Relaxed point defects in NaCu3Ti2Ta2O12 (Pn-3)

Each is one defect in a periodic cell, named by the atoms that it adds and removes. Nearby atoms may have rearranged, and its site needn't be the most stable one. Unless it was free, the lattice is the bulk crystal's, which may come from another functional.

One O vacancy (Cu12Na4O47Ta8Ti8, net moment 6 μB), relaxed in r2SCAN:
79
Lattice="-7.4764 -7.4764 0 0 7.4764 7.4764 -7.4764 0 -7.4764" pbc="T T T"
Ti -11.22 -3.749 -7.472
Na -13.073 -5.632 -5.664
Cu -9.297 -1.799 -5.665
O -11.759 -3.386 -5.568
O -6.977 -0.395 -5.608
O -10.821 -5.584 -4.243
O -9.249 -3.149 -4.186
O -7.886 1.92 -4.24
O -9.346 -0.465 -4.127
Ta -10.962 -3.683 -3.786
Ti -11.218 -7.462 -3.733
Ta -7.464 0.024 -3.728
O -5.601 0.685 -3.36
O -11.645 -1.927 -3.244
O -7.031 -1.856 -3.244
Cu -9.346 -5.62 -1.858
O -10.72 -4.141 -1.904
O -7.978 -4.122 -1.891
Cu -13.091 -1.921 -1.879
O -10.721 0.386 -1.885
O -7.978 0.387 -1.853
O -3.25 0.387 -1.878
Cu -9.348 1.858 -1.863
Cu -5.572 1.962 -1.946
O -7.983 3.348 -1.925
Na -9.292 -1.809 -1.794
Cu -5.609 -1.846 -1.841
O -11.618 -1.887 -0.504
O -7.082 -1.867 -0.49
O -4.139 -1.893 -0.487
O -5.599 3.25 -0.505
O -7.08 5.615 -0.509
O -5.6 -4.247 -0.395
O -13.1 0.49 -0.38
O -5.626 0.467 -0.346
Ta -7.475 -3.748 0.012
Ta -11.219 -0.008 -0.002
Ti -7.453 0.002 -0.003
Ta -3.766 0.003 0
Ta -7.475 3.736 0.001
Ti -3.743 3.743 0.01
O -9.367 -3.237 0.382
O -9.339 -0.483 0.384
O -1.859 -0.479 0.374
O -9.355 4.238 0.382
O -7.886 -5.618 0.495
O -10.818 1.88 0.493
O -7.862 1.861 0.494
O -3.359 1.883 0.5
Cu -9.38 -1.815 1.824
Cu -9.335 1.837 1.849
Na -5.614 1.832 1.84
O -6.961 -3.379 1.916
Cu -5.613 -1.886 1.901
O -11.724 -0.396 1.89
O -6.981 -0.421 1.872
O -4.234 -0.424 1.896
Cu -1.884 1.846 1.854
O -6.947 4.118 1.865
O -4.267 4.12 1.852
Cu -5.611 5.616 1.863
O -7.865 1.888 3.238
O -3.352 1.87 3.236
O -9.375 -0.468 3.345
O -1.928 4.316 3.294
Ta -7.475 -0.002 3.74
Ti -3.737 0.003 3.735
Ti -0.252 3.794 3.699
Ti -7.396 3.719 3.765
Ta -3.805 3.731 3.756
O -5.598 0.476 4.147
O -7.076 -1.925 4.224
O -5.624 3.195 4.168
O -4.179 5.629 4.235
O -7.978 0.391 5.615
Cu -5.611 1.827 5.641
O -3.238 3.349 5.606
Na -1.909 5.652 5.669
Ti -0.003 7.469 7.472
